Relaxed structures from a DFT study of an adlayer of atomic Br on Si-terminated TiSi(210) (axes b < c < a)

They can include metastable forms and reference structures, such as a clean host or a free molecule. Learned potentials proposed many of the starting structures, and made any amorphous part.

A slab (BrSi32Ti32), relaxed in rev-vdW-DF2 with the first 36 atoms held:
65
Lattice="10.9641 0 0 -4.5495 8.8918 0 0 0 25" pbc="T T F"
Si -0.157 1.901 6
Si 4.657 3.206 6
Si -2.432 6.347 6
Si 2.382 7.652 6
Ti 2.087 3.151 6.142
Ti 6.984 4.295 6.142
Ti -0.188 7.597 6.142
Ti 4.709 8.741 6.142
Ti 1.447 0.019 6.636
Ti 6.344 1.162 6.636
Ti -0.828 4.465 6.636
Ti 4.069 5.608 6.636
Si 3.774 1.107 6.778
Si 8.588 2.413 6.778
Si 1.499 5.553 6.778
Si 6.313 6.859 6.778
Si 8.401 0.67 8.426
Si 2.251 1.975 8.426
Si 6.126 5.116 8.426
Si -0.024 6.421 8.426
Ti -0.319 1.92 8.568
Ti 4.578 3.064 8.568
Ti -2.594 6.366 8.568
Ti 2.303 7.51 8.568
Ti 7.73 3.234 9.062
Ti 1.663 4.377 9.062
Ti 5.455 7.68 9.062
Ti -0.612 8.823 9.062
Si 6.182 1.181 9.204
Si -0.907 4.322 9.204
Si 3.907 5.627 9.204
Si -3.182 8.768 9.204
Si -0.155 0.744 10.852
Si 3.72 3.885 10.852
Si -2.43 5.19 10.852
Si 1.445 8.331 10.852
Ti 8.229 0.695 11.018
Ti 2.172 1.825 11.032
Ti -0.103 6.274 11.034
Ti 5.961 5.133 11.052
Ti 5.327 2.002 11.5
Ti -0.737 3.142 11.499
Ti 3.045 6.453 11.502
Ti -3.024 7.588 11.511
Si 1.52 4.355 11.618
Si 5.348 7.585 11.626
Si -0.757 8.794 11.622
Si 7.642 3.118 11.7
Ti 3.592 3.934 13.349
Ti 1.304 8.373 13.349
Ti -0.2 0.637 13.351
Ti -2.487 5.098 13.356
Si 1.311 2.739 13.517
Si 6.18 3.925 13.534
Si -0.97 7.179 13.532
Si 3.898 8.372 13.477
Ti 2.917 0.828 13.758
Ti 0.666 5.283 13.761
Ti 5.589 6.357 13.774
Si 5.168 1.863 14.143
Ti 7.854 1.892 14.067
Si -0.912 3.228 14.146
Si 2.959 6.307 14.179
Si -3.212 7.631 14.19
Br 7.867 1.57 16.459

A slab (BrSi32Ti32), relaxed in rev-vdW-DF2 with the first 36 atoms held:
65
Lattice="10.9641 0 0 -4.5495 8.8918 0 0 0 25" pbc="T T F"
Si -0.157 1.901 6
Si 4.657 3.206 6
Si -2.432 6.347 6
Si 2.382 7.652 6
Ti 2.087 3.151 6.142
Ti 6.984 4.295 6.142
Ti -0.188 7.597 6.142
Ti 4.709 8.741 6.142
Ti 1.447 0.019 6.636
Ti 6.344 1.162 6.636
Ti -0.828 4.465 6.636
Ti 4.069 5.608 6.636
Si 3.774 1.107 6.778
Si 8.588 2.413 6.778
Si 1.499 5.553 6.778
Si 6.313 6.859 6.778
Si 8.401 0.67 8.426
Si 2.251 1.975 8.426
Si 6.126 5.116 8.426
Si -0.024 6.421 8.426
Ti -0.319 1.92 8.568
Ti 4.578 3.064 8.568
Ti -2.594 6.366 8.568
Ti 2.303 7.51 8.568
Ti 7.73 3.234 9.062
Ti 1.663 4.377 9.062
Ti 5.455 7.68 9.062
Ti -0.612 8.823 9.062
Si 6.182 1.181 9.204
Si -0.907 4.322 9.204
Si 3.907 5.627 9.204
Si -3.182 8.768 9.204
Si -0.155 0.744 10.852
Si 3.72 3.885 10.852
Si -2.43 5.19 10.852
Si 1.445 8.331 10.852
Ti 8.234 0.705 11.017
Ti 2.167 1.825 11.046
Ti 5.958 5.13 11.046
Ti -0.101 6.275 11.032
Ti 5.321 1.998 11.511
Ti -0.748 3.143 11.496
Ti 3.044 6.438 11.491
Ti -3.02 7.587 11.501
Si 1.517 4.345 11.622
Si 5.355 7.58 11.609
Si -0.76 8.798 11.623
Si 7.631 3.127 11.678
Ti -2.53 5.132 13.341
Ti 1.296 8.37 13.346
Ti -0.267 0.641 13.418
Ti 3.591 3.923 13.356
Si 3.852 8.319 13.371
Si 6.177 3.917 13.546
Si -0.985 7.19 13.526
Si 1.304 2.744 13.556
Ti 0.685 5.319 13.748
Ti 2.933 0.839 13.764
Ti 5.586 6.354 13.761
Ti 7.923 1.896 13.927
Si -0.918 3.374 14.074
Si 5.236 1.843 14.193
Si 2.975 6.295 14.188
Si -3.227 7.655 14.181
Br 9.376 1.045 15.911

A slab (BrSi32Ti32), relaxed in rev-vdW-DF2 with the first 36 atoms held:
65
Lattice="10.9641 0 0 -4.5495 8.8918 0 0 0 25" pbc="T T F"
Si -0.157 1.901 6
Si 4.657 3.206 6
Si -2.432 6.347 6
Si 2.382 7.652 6
Ti 2.087 3.151 6.142
Ti 6.984 4.295 6.142
Ti -0.188 7.597 6.142
Ti 4.709 8.741 6.142
Ti 1.447 0.019 6.636
Ti 6.344 1.162 6.636
Ti -0.828 4.465 6.636
Ti 4.069 5.608 6.636
Si 3.774 1.107 6.778
Si 8.588 2.413 6.778
Si 1.499 5.553 6.778
Si 6.313 6.859 6.778
Si 8.401 0.67 8.426
Si 2.251 1.975 8.426
Si 6.126 5.116 8.426
Si -0.024 6.421 8.426
Ti -0.319 1.92 8.568
Ti 4.578 3.064 8.568
Ti -2.594 6.366 8.568
Ti 2.303 7.51 8.568
Ti 7.73 3.234 9.062
Ti 1.663 4.377 9.062
Ti 5.455 7.68 9.062
Ti -0.612 8.823 9.062
Si 6.182 1.181 9.204
Si -0.907 4.322 9.204
Si 3.907 5.627 9.204
Si -3.182 8.768 9.204
Si -0.155 0.744 10.852
Si 3.72 3.885 10.852
Si -2.43 5.19 10.852
Si 1.445 8.331 10.852
Ti 8.225 0.698 11.036
Ti 2.178 1.813 11.043
Ti 5.954 5.152 11.02
Ti -0.086 6.259 11.013
Ti 5.318 2.013 11.496
Ti -0.742 3.136 11.511
Ti 3.041 6.44 11.504
Ti -3.031 7.593 11.488
Si 7.625 3.138 11.606
Si 1.526 4.332 11.634
Si 5.333 7.588 11.625
Si -0.755 8.807 11.652
Ti -2.474 5.037 13.347
Ti -0.205 0.601 13.354
Ti 3.608 3.92 13.354
Si -1.01 7.088 13.367
Ti 1.26 8.361 13.449
Si 1.336 2.686 13.53
Si 6.196 3.967 13.466
Si 3.879 8.365 13.527
Ti 7.865 1.924 13.758
Ti 0.657 5.248 13.774
Ti 5.575 6.364 13.77
Ti 3.012 0.766 13.91
Si 5.285 1.954 14.15
Si -0.911 3.153 14.194
Si 2.953 6.273 14.183
Si -3.204 7.578 14.165
Br -0.141 8.654 15.938

A slab (Br2Si32Ti32), relaxed in rev-vdW-DF2 with the first 36 atoms held:
66
Lattice="10.9641 0 0 -4.5495 8.8918 0 0 0 25" pbc="T T F"
Si -0.157 1.901 6
Si 4.657 3.206 6
Si -2.432 6.347 6
Si 2.382 7.652 6
Ti 2.087 3.151 6.142
Ti 6.984 4.295 6.142
Ti -0.188 7.597 6.142
Ti 4.709 8.741 6.142
Ti 1.447 0.019 6.636
Ti 6.344 1.162 6.636
Ti -0.828 4.465 6.636
Ti 4.069 5.608 6.636
Si 3.774 1.107 6.778
Si 8.588 2.413 6.778
Si 1.499 5.553 6.778
Si 6.313 6.859 6.778
Si 8.401 0.67 8.426
Si 2.251 1.975 8.426
Si 6.126 5.116 8.426
Si -0.024 6.421 8.426
Ti -0.319 1.92 8.568
Ti 4.578 3.064 8.568
Ti -2.594 6.366 8.568
Ti 2.303 7.51 8.568
Ti 7.73 3.234 9.062
Ti 1.663 4.377 9.062
Ti 5.455 7.68 9.062
Ti -0.612 8.823 9.062
Si 6.182 1.181 9.204
Si -0.907 4.322 9.204
Si 3.907 5.627 9.204
Si -3.182 8.768 9.204
Si -0.155 0.744 10.852
Si 3.72 3.885 10.852
Si -2.43 5.19 10.852
Si 1.445 8.331 10.852
Ti 8.233 0.687 11.014
Ti 2.168 1.83 11.011
Ti 5.966 5.127 11.042
Ti -0.108 6.287 11.049
Ti 5.339 2.016 11.479
Ti -0.728 3.14 11.493
Ti 3.045 6.453 11.504
Ti -3.014 7.594 11.502
Si 1.522 4.36 11.618
Si 5.352 7.577 11.62
Si 7.655 3.112 11.689
Si -0.76 8.828 11.694
Ti -0.192 0.618 13.349
Ti 3.61 3.94 13.347
Ti -2.465 5.086 13.351
Ti 1.325 8.359 13.357
Si 1.321 2.728 13.471
Si 6.199 3.922 13.518
Si -0.959 7.174 13.539
Si 3.909 8.361 13.479
Ti 0.67 5.272 13.768
Ti 5.576 6.337 13.764
Ti 2.897 0.816 14.072
Si 5.206 1.863 14.09
Ti 7.86 1.882 14.058
Si -0.891 3.203 14.142
Si -3.228 7.554 14.145
Si 2.959 6.304 14.184
Br 7.854 1.527 16.437
Br 2.661 0.976 16.46

A slab (Br2Si32Ti32), relaxed in rev-vdW-DF2 with the first 36 atoms held:
66
Lattice="10.9641 0 0 -4.5495 8.8918 0 0 0 25" pbc="T T F"
Si -0.157 1.901 6
Si 4.657 3.206 6
Si -2.432 6.347 6
Si 2.382 7.652 6
Ti 2.087 3.151 6.142
Ti 6.984 4.295 6.142
Ti -0.188 7.597 6.142
Ti 4.709 8.741 6.142
Ti 1.447 0.019 6.636
Ti 6.344 1.162 6.636
Ti -0.828 4.465 6.636
Ti 4.069 5.608 6.636
Si 3.774 1.107 6.778
Si 8.588 2.413 6.778
Si 1.499 5.553 6.778
Si 6.313 6.859 6.778
Si 8.401 0.67 8.426
Si 2.251 1.975 8.426
Si 6.126 5.116 8.426
Si -0.024 6.421 8.426
Ti -0.319 1.92 8.568
Ti 4.578 3.064 8.568
Ti -2.594 6.366 8.568
Ti 2.303 7.51 8.568
Ti 7.73 3.234 9.062
Ti 1.663 4.377 9.062
Ti 5.455 7.68 9.062
Ti -0.612 8.823 9.062
Si 6.182 1.181 9.204
Si -0.907 4.322 9.204
Si 3.907 5.627 9.204
Si -3.182 8.768 9.204
Si -0.155 0.744 10.852
Si 3.72 3.885 10.852
Si -2.43 5.19 10.852
Si 1.445 8.331 10.852
Ti 8.237 0.681 11.027
Ti 2.17 1.833 11.026
Ti 5.963 5.127 11.027
Ti -0.105 6.279 11.026
Ti 5.33 2.01 11.495
Ti -0.734 3.144 11.501
Ti 3.055 6.456 11.495
Ti -3.009 7.59 11.501
Si 1.519 4.361 11.612
Si -0.756 8.807 11.612
Si 7.649 3.116 11.694
Si 5.374 7.562 11.694
Ti 3.581 3.949 13.345
Ti 1.306 8.395 13.345
Ti -0.198 0.658 13.356
Ti -2.473 5.104 13.356
Si 1.314 2.749 13.519
Si 6.174 3.937 13.482
Si -0.961 7.194 13.519
Si 3.899 8.383 13.481
Ti 2.923 0.839 13.75
Ti 0.649 5.285 13.75
Si 5.165 1.892 14.14
Ti 7.851 1.907 14.069
Si -0.908 3.229 14.147
Si 2.89 6.338 14.139
Ti 5.576 6.354 14.069
Si -3.183 7.675 14.147
Br 7.859 1.621 16.452
Br 5.582 6.071 16.452

A slab (Br2Si32Ti32), relaxed in rev-vdW-DF2 with the first 36 atoms held:
66
Lattice="10.9641 0 0 -4.5495 8.8918 0 0 0 25" pbc="T T F"
Si -0.157 1.901 6
Si 4.657 3.206 6
Si -2.432 6.347 6
Si 2.382 7.652 6
Ti 2.087 3.151 6.142
Ti 6.984 4.295 6.142
Ti -0.188 7.597 6.142
Ti 4.709 8.741 6.142
Ti 1.447 0.019 6.636
Ti 6.344 1.162 6.636
Ti -0.828 4.465 6.636
Ti 4.069 5.608 6.636
Si 3.774 1.107 6.778
Si 8.588 2.413 6.778
Si 1.499 5.553 6.778
Si 6.313 6.859 6.778
Si 8.401 0.67 8.426
Si 2.251 1.975 8.426
Si 6.126 5.116 8.426
Si -0.024 6.421 8.426
Ti -0.319 1.92 8.568
Ti 4.578 3.064 8.568
Ti -2.594 6.366 8.568
Ti 2.303 7.51 8.568
Ti 7.73 3.234 9.062
Ti 1.663 4.377 9.062
Ti 5.455 7.68 9.062
Ti -0.612 8.823 9.062
Si 6.182 1.181 9.204
Si -0.907 4.322 9.204
Si 3.907 5.627 9.204
Si -3.182 8.768 9.204
Si -0.155 0.744 10.852
Si 3.72 3.885 10.852
Si -2.43 5.19 10.852
Si 1.445 8.331 10.852
Ti 8.234 0.679 11.024
Ti 2.172 1.836 11.026
Ti 5.969 5.138 11.027
Ti -0.108 6.279 11.04
Ti 5.329 1.995 11.484
Ti -0.732 3.143 11.489
Ti 3.049 6.453 11.505
Ti -3.022 7.589 11.499
Si 1.517 4.364 11.614
Si -0.761 8.796 11.616
Si 7.657 3.11 11.675
Si 5.362 7.572 11.671
Ti -0.242 0.696 13.341
Ti 3.576 3.943 13.343
Ti 1.303 8.377 13.349
Si 6.129 3.876 13.38
Ti -2.539 5.106 13.417
Si 1.297 2.762 13.517
Si 3.898 8.377 13.495
Si -0.971 7.198 13.561
Ti 2.938 0.876 13.732
Ti 0.665 5.302 13.755
Ti 5.644 6.352 13.919
Si 5.18 1.872 14.146
Ti 7.851 1.908 14.057
Si -0.925 3.26 14.139
Si -3.194 7.823 14.076
Si 2.964 6.317 14.188
Br 7.137 5.541 15.883
Br 7.87 1.637 16.45

A slab (Br2Si32Ti32), relaxed in rev-vdW-DF2 with the first 36 atoms held:
66
Lattice="10.9641 0 0 -4.5495 8.8918 0 0 0 25" pbc="T T F"
Si -0.157 1.901 6
Si 4.657 3.206 6
Si -2.432 6.347 6
Si 2.382 7.652 6
Ti 2.087 3.151 6.142
Ti 6.984 4.295 6.142
Ti -0.188 7.597 6.142
Ti 4.709 8.741 6.142
Ti 1.447 0.019 6.636
Ti 6.344 1.162 6.636
Ti -0.828 4.465 6.636
Ti 4.069 5.608 6.636
Si 3.774 1.107 6.778
Si 8.588 2.413 6.778
Si 1.499 5.553 6.778
Si 6.313 6.859 6.778
Si 8.401 0.67 8.426
Si 2.251 1.975 8.426
Si 6.126 5.116 8.426
Si -0.024 6.421 8.426
Ti -0.319 1.92 8.568
Ti 4.578 3.064 8.568
Ti -2.594 6.366 8.568
Ti 2.303 7.51 8.568
Ti 7.73 3.234 9.062
Ti 1.663 4.377 9.062
Ti 5.455 7.68 9.062
Ti -0.612 8.823 9.062
Si 6.182 1.181 9.204
Si -0.907 4.322 9.204
Si 3.907 5.627 9.204
Si -3.182 8.768 9.204
Si -0.155 0.744 10.852
Si 3.72 3.885 10.852
Si -2.43 5.19 10.852
Si 1.445 8.331 10.852
Ti 8.245 0.68 11.046
Ti 2.181 1.828 11.013
Ti 5.953 5.131 11.024
Ti -0.11 6.282 11.039
Ti 5.321 2.009 11.497
Ti -0.752 3.149 11.495
Ti 3.058 6.453 11.493
Ti -3.009 7.589 11.503
Si 7.627 3.132 11.622
Si 1.521 4.361 11.601
Si 5.373 7.552 11.695
Si -0.754 8.815 11.662
Ti -0.21 0.631 13.349
Ti 1.342 8.31 13.343
Si 1.248 2.717 13.379
Ti 3.558 3.879 13.398
Ti -2.461 5.079 13.354
Si 6.192 3.918 13.503
Si -0.955 7.181 13.536
Si 3.917 8.348 13.531
Ti 7.925 1.902 13.758
Ti 0.651 5.264 13.751
Ti 2.972 0.877 13.896
Si 5.413 1.757 14.074
Si 2.92 6.275 14.139
Ti 5.599 6.332 14.073
Si -0.91 3.189 14.195
Si -3.165 7.68 14.16
Br 3.296 2.606 15.849
Br 5.624 6.046 16.465

A slab (Br4Si32Ti32), relaxed in rev-vdW-DF2 with the first 36 atoms held:
68
Lattice="10.9641 0 0 -4.5495 8.8918 0 0 0 25" pbc="T T F"
Si -0.157 1.901 6
Si 4.657 3.206 6
Si -2.432 6.347 6
Si 2.382 7.652 6
Ti 2.087 3.151 6.142
Ti 6.984 4.295 6.142
Ti -0.188 7.597 6.142
Ti 4.709 8.741 6.142
Ti 1.447 0.019 6.636
Ti 6.344 1.162 6.636
Ti -0.828 4.465 6.636
Ti 4.069 5.608 6.636
Si 3.774 1.107 6.778
Si 8.588 2.413 6.778
Si 1.499 5.553 6.778
Si 6.313 6.859 6.778
Si 8.401 0.67 8.426
Si 2.251 1.975 8.426
Si 6.126 5.116 8.426
Si -0.024 6.421 8.426
Ti -0.319 1.92 8.568
Ti 4.578 3.064 8.568
Ti -2.594 6.366 8.568
Ti 2.303 7.51 8.568
Ti 7.73 3.234 9.062
Ti 1.663 4.377 9.062
Ti 5.455 7.68 9.062
Ti -0.612 8.823 9.062
Si 6.182 1.181 9.204
Si -0.907 4.322 9.204
Si 3.907 5.627 9.204
Si -3.182 8.768 9.204
Si -0.155 0.744 10.852
Si 3.72 3.885 10.852
Si -2.43 5.19 10.852
Si 1.445 8.331 10.852
Ti 8.244 0.668 11.017
Ti 2.158 1.851 11.018
Ti 5.969 5.114 11.017
Ti -0.116 6.297 11.018
Ti 5.344 2.022 11.478
Ti -0.714 3.151 11.478
Ti 3.069 6.468 11.478
Ti -2.989 7.597 11.478
Si 7.662 3.103 11.682
Si 1.517 4.399 11.682
Si 5.387 7.549 11.682
Si -0.758 8.845 11.682
Ti -0.179 0.626 13.349
Ti -2.454 5.072 13.349
Ti 3.608 3.941 13.352
Ti 1.333 8.386 13.352
Si 1.326 2.729 13.477
Si 6.195 3.925 13.473
Si -0.948 7.175 13.477
Si 3.921 8.371 13.472
Ti 2.898 0.807 14.069
Si 5.194 1.885 14.092
Ti 7.833 1.88 14.068
Si -0.917 3.115 14.092
Ti 0.624 5.253 14.069
Si 2.919 6.331 14.092
Ti 5.558 6.326 14.068
Si -3.192 7.561 14.092
Br 2.663 0.942 16.446
Br 7.801 1.607 16.444
Br 0.389 5.386 16.447
Br 5.525 6.054 16.444

A slab (Br4Si32Ti32), relaxed in rev-vdW-DF2 with the first 36 atoms held:
68
Lattice="10.9641 0 0 -4.5495 8.8918 0 0 0 25" pbc="T T F"
Si -0.157 1.901 6
Si 4.657 3.206 6
Si -2.432 6.347 6
Si 2.382 7.652 6
Ti 2.087 3.151 6.142
Ti 6.984 4.295 6.142
Ti -0.188 7.597 6.142
Ti 4.709 8.741 6.142
Ti 1.447 0.019 6.636
Ti 6.344 1.162 6.636
Ti -0.828 4.465 6.636
Ti 4.069 5.608 6.636
Si 3.774 1.107 6.778
Si 8.588 2.413 6.778
Si 1.499 5.553 6.778
Si 6.313 6.859 6.778
Si 8.401 0.67 8.426
Si 2.251 1.975 8.426
Si 6.126 5.116 8.426
Si -0.024 6.421 8.426
Ti -0.319 1.92 8.568
Ti 4.578 3.064 8.568
Ti -2.594 6.366 8.568
Ti 2.303 7.51 8.568
Ti 7.73 3.234 9.062
Ti 1.663 4.377 9.062
Ti 5.455 7.68 9.062
Ti -0.612 8.823 9.062
Si 6.182 1.181 9.204
Si -0.907 4.322 9.204
Si 3.907 5.627 9.204
Si -3.182 8.768 9.204
Si -0.155 0.744 10.852
Si 3.72 3.885 10.852
Si -2.43 5.19 10.852
Si 1.445 8.331 10.852
Ti 8.244 0.691 11.009
Ti 2.162 1.849 11.03
Ti 5.969 5.137 11.009
Ti -0.113 6.295 11.03
Ti 5.334 2.008 11.504
Ti -0.73 3.133 11.483
Ti 3.06 6.454 11.504
Ti -3.005 7.579 11.483
Si 7.647 3.122 11.621
Si 5.372 7.568 11.621
Si 1.512 4.391 11.701
Si -0.763 8.837 11.701
Ti -0.266 0.674 13.363
Ti 3.624 3.938 13.356
Si 6.174 3.892 13.403
Ti -2.541 5.12 13.363
Si 3.899 8.338 13.403
Ti 1.349 8.384 13.355
Si 1.343 2.742 13.51
Si -0.932 7.188 13.51
Ti 7.927 1.914 13.835
Ti 5.653 6.361 13.835
Ti 2.997 0.882 14.081
Si -0.917 3.37 14.055
Ti 0.722 5.328 14.081
Si -3.192 7.816 14.055
Si 5.346 1.859 14.182
Si 3.071 6.305 14.182
Br 9.676 1.447 15.802
Br 7.4 5.889 15.802
Br 2.812 1.013 16.48
Br 0.539 5.458 16.481

A slab (Br4Si32Ti32), relaxed in rev-vdW-DF2 with the first 36 atoms held:
68
Lattice="10.9641 0 0 -4.5495 8.8918 0 0 0 25" pbc="T T F"
Si -0.157 1.901 6
Si 4.657 3.206 6
Si -2.432 6.347 6
Si 2.382 7.652 6
Ti 2.087 3.151 6.142
Ti 6.984 4.295 6.142
Ti -0.188 7.597 6.142
Ti 4.709 8.741 6.142
Ti 1.447 0.019 6.636
Ti 6.344 1.162 6.636
Ti -0.828 4.465 6.636
Ti 4.069 5.608 6.636
Si 3.774 1.107 6.778
Si 8.588 2.413 6.778
Si 1.499 5.553 6.778
Si 6.313 6.859 6.778
Si 8.401 0.67 8.426
Si 2.251 1.975 8.426
Si 6.126 5.116 8.426
Si -0.024 6.421 8.426
Ti -0.319 1.92 8.568
Ti 4.578 3.064 8.568
Ti -2.594 6.366 8.568
Ti 2.303 7.51 8.568
Ti 7.73 3.234 9.062
Ti 1.663 4.377 9.062
Ti 5.455 7.68 9.062
Ti -0.612 8.823 9.062
Si 6.182 1.181 9.204
Si -0.907 4.322 9.204
Si 3.907 5.627 9.204
Si -3.182 8.768 9.204
Si -0.155 0.744 10.852
Si 3.72 3.885 10.852
Si -2.43 5.19 10.852
Si 1.445 8.331 10.852
Ti 8.241 0.668 10.999
Ti 2.157 1.85 11.019
Ti 5.967 5.12 11.019
Ti -0.119 6.296 11.028
Ti 5.339 2.013 11.458
Ti -0.706 3.154 11.48
Ti 3.073 6.477 11.457
Ti -3.001 7.595 11.498
Si 7.671 3.091 11.658
Si 1.525 4.404 11.692
Si 5.381 7.556 11.653
Si -0.771 8.844 11.682
Ti -0.169 0.622 13.347
Ti -2.455 5.067 13.346
Ti 1.314 8.416 13.34
Si 6.235 3.892 13.402
Ti 3.634 3.986 13.426
Si 1.335 2.739 13.488
Si -0.965 7.181 13.489
Si 3.922 8.386 13.463
Ti 5.536 6.293 13.884
Si 2.822 6.402 14.012
Ti 2.893 0.806 14.079
Si 5.197 1.883 14.072
Ti 7.822 1.879 14.06
Si -0.924 3.102 14.093
Ti 0.595 5.244 14.086
Si -3.232 7.527 14.15
Br 4.594 5.059 15.919
Br 7.776 1.63 16.447
Br 2.71 0.965 16.457
Br 0.42 5.352 16.466

A slab (Br4Si32Ti32), relaxed in rev-vdW-DF2 with the first 36 atoms held:
68
Lattice="10.9641 0 0 -4.5495 8.8918 0 0 0 25" pbc="T T F"
Si -0.157 1.901 6
Si 4.657 3.206 6
Si -2.432 6.347 6
Si 2.382 7.652 6
Ti 2.087 3.151 6.142
Ti 6.984 4.295 6.142
Ti -0.188 7.597 6.142
Ti 4.709 8.741 6.142
Ti 1.447 0.019 6.636
Ti 6.344 1.162 6.636
Ti -0.828 4.465 6.636
Ti 4.069 5.608 6.636
Si 3.774 1.107 6.778
Si 8.588 2.413 6.778
Si 1.499 5.553 6.778
Si 6.313 6.859 6.778
Si 8.401 0.67 8.426
Si 2.251 1.975 8.426
Si 6.126 5.116 8.426
Si -0.024 6.421 8.426
Ti -0.319 1.92 8.568
Ti 4.578 3.064 8.568
Ti -2.594 6.366 8.568
Ti 2.303 7.51 8.568
Ti 7.73 3.234 9.062
Ti 1.663 4.377 9.062
Ti 5.455 7.68 9.062
Ti -0.612 8.823 9.062
Si 6.182 1.181 9.204
Si -0.907 4.322 9.204
Si 3.907 5.627 9.204
Si -3.182 8.768 9.204
Si -0.155 0.744 10.852
Si 3.72 3.885 10.852
Si -2.43 5.19 10.852
Si 1.445 8.331 10.852
Ti 8.242 0.679 11.017
Ti 2.157 1.845 11.023
Ti 5.977 5.126 11.012
Ti -0.101 6.294 11.028
Ti 5.34 2.011 11.488
Ti -0.727 3.141 11.494
Ti 3.05 6.441 11.496
Ti -3.015 7.59 11.461
Si 7.661 3.109 11.636
Si 5.366 7.561 11.619
Si 1.518 4.372 11.663
Si -0.762 8.849 11.678
Ti 3.624 3.871 13.341
Ti -0.304 0.678 13.387
Si 6.178 3.861 13.404
Ti -2.534 5.1 13.384
Si -1.02 7.182 13.404
Ti 1.301 8.321 13.414
Si 3.872 8.305 13.403
Si 1.322 2.735 13.526
Ti 5.682 6.341 13.816
Ti 7.955 1.898 13.882
Ti 0.74 5.364 13.882
Si -3.215 7.833 14.039
Ti 2.983 0.873 14.068
Si -0.876 3.393 14.087
Si 3.177 6.196 14.113
Si 5.349 1.822 14.162
Br 7.372 5.845 15.814
Br 9.483 1.143 15.863
Br 1.012 7.041 15.874
Br 2.819 1.013 16.471

A slab (Br6Si32Ti32), relaxed in rev-vdW-DF2 with the first 36 atoms held:
70
Lattice="10.9641 0 0 -4.5495 8.8918 0 0 0 25" pbc="T T F"
Si -0.157 1.901 6
Si 4.657 3.206 6
Si -2.432 6.347 6
Si 2.382 7.652 6
Ti 2.087 3.151 6.142
Ti 6.984 4.295 6.142
Ti -0.188 7.597 6.142
Ti 4.709 8.741 6.142
Ti 1.447 0.019 6.636
Ti 6.344 1.162 6.636
Ti -0.828 4.465 6.636
Ti 4.069 5.608 6.636
Si 3.774 1.107 6.778
Si 8.588 2.413 6.778
Si 1.499 5.553 6.778
Si 6.313 6.859 6.778
Si 8.401 0.67 8.426
Si 2.251 1.975 8.426
Si 6.126 5.116 8.426
Si -0.024 6.421 8.426
Ti -0.319 1.92 8.568
Ti 4.578 3.064 8.568
Ti -2.594 6.366 8.568
Ti 2.303 7.51 8.568
Ti 7.73 3.234 9.062
Ti 1.663 4.377 9.062
Ti 5.455 7.68 9.062
Ti -0.612 8.823 9.062
Si 6.182 1.181 9.204
Si -0.907 4.322 9.204
Si 3.907 5.627 9.204
Si -3.182 8.768 9.204
Si -0.155 0.744 10.852
Si 3.72 3.885 10.852
Si -2.43 5.19 10.852
Si 1.445 8.331 10.852
Ti 8.246 0.69 10.976
Ti 2.156 1.85 11.019
Ti 5.966 5.139 11.021
Ti -0.111 6.292 11.012
Ti 5.346 2.021 11.452
Ti -0.705 3.155 11.466
Ti 3.069 6.469 11.458
Ti -3 7.564 11.478
Si 7.676 3.104 11.658
Si 1.521 4.396 11.678
Si 5.389 7.549 11.686
Si -0.773 8.851 11.669
Si 6.202 3.939 13.349
Ti -2.444 5.069 13.348
Si 3.824 8.417 13.32
Ti 1.307 8.464 13.339
Ti 3.618 4.001 13.422
Si -0.883 7.182 13.432
Ti -0.258 0.637 13.454
Si 1.326 2.732 13.477
Ti 0.628 5.251 14.047
Ti 5.579 6.419 14.029
Si 2.832 6.457 14.046
Ti 2.973 0.865 14.059
Si 5.222 1.933 14.072
Ti 7.815 1.942 14.067
Si -0.927 3.144 14.083
Si -3.094 7.729 14.059
Br 7.739 5.988 15.742
Br 5.461 8.553 15.834
Br 4.304 4.959 15.883
Br 0.472 5.307 16.441
Br 2.823 0.915 16.453
Br 7.464 2.215 16.451

A slab (Br6Si32Ti32), relaxed in rev-vdW-DF2 with the first 36 atoms held:
70
Lattice="10.9641 0 0 -4.5495 8.8918 0 0 0 25" pbc="T T F"
Si -0.157 1.901 6
Si 4.657 3.206 6
Si -2.432 6.347 6
Si 2.382 7.652 6
Ti 2.087 3.151 6.142
Ti 6.984 4.295 6.142
Ti -0.188 7.597 6.142
Ti 4.709 8.741 6.142
Ti 1.447 0.019 6.636
Ti 6.344 1.162 6.636
Ti -0.828 4.465 6.636
Ti 4.069 5.608 6.636
Si 3.774 1.107 6.778
Si 8.588 2.413 6.778
Si 1.499 5.553 6.778
Si 6.313 6.859 6.778
Si 8.401 0.67 8.426
Si 2.251 1.975 8.426
Si 6.126 5.116 8.426
Si -0.024 6.421 8.426
Ti -0.319 1.92 8.568
Ti 4.578 3.064 8.568
Ti -2.594 6.366 8.568
Ti 2.303 7.51 8.568
Ti 7.73 3.234 9.062
Ti 1.663 4.377 9.062
Ti 5.455 7.68 9.062
Ti -0.612 8.823 9.062
Si 6.182 1.181 9.204
Si -0.907 4.322 9.204
Si 3.907 5.627 9.204
Si -3.182 8.768 9.204
Si -0.155 0.744 10.852
Si 3.72 3.885 10.852
Si -2.43 5.19 10.852
Si 1.445 8.331 10.852
Ti 8.243 0.683 11
Ti 2.156 1.858 11.022
Ti 5.968 5.13 11
Ti -0.119 6.304 11.022
Ti 5.346 2.023 11.444
Ti 3.071 6.469 11.444
Ti -0.727 3.135 11.493
Ti -3.001 7.581 11.493
Si 7.671 3.099 11.65
Si 1.505 4.406 11.681
Si 5.397 7.545 11.65
Si -0.77 8.852 11.681
Si 6.203 3.908 13.347
Si 3.928 8.354 13.347
Ti -0.258 0.692 13.36
Ti 3.612 4.017 13.402
Ti -2.533 5.138 13.36
Ti 1.337 8.463 13.403
Si 1.33 2.788 13.481
Si -0.945 7.234 13.481
Ti 2.906 0.877 14.047
Ti 7.854 1.872 13.962
Si 5.138 1.977 14.023
Ti 0.631 5.322 14.047
Ti 5.58 6.318 13.962
Si 2.863 6.423 14.022
Si -0.968 3.337 14.077
Si -3.242 7.783 14.077
Br 9.908 1.588 15.815
Br 7.633 6.033 15.815
Br 6.59 0.577 15.896
Br 4.313 5.027 15.896
Br 2.776 0.964 16.453
Br 0.502 5.41 16.453
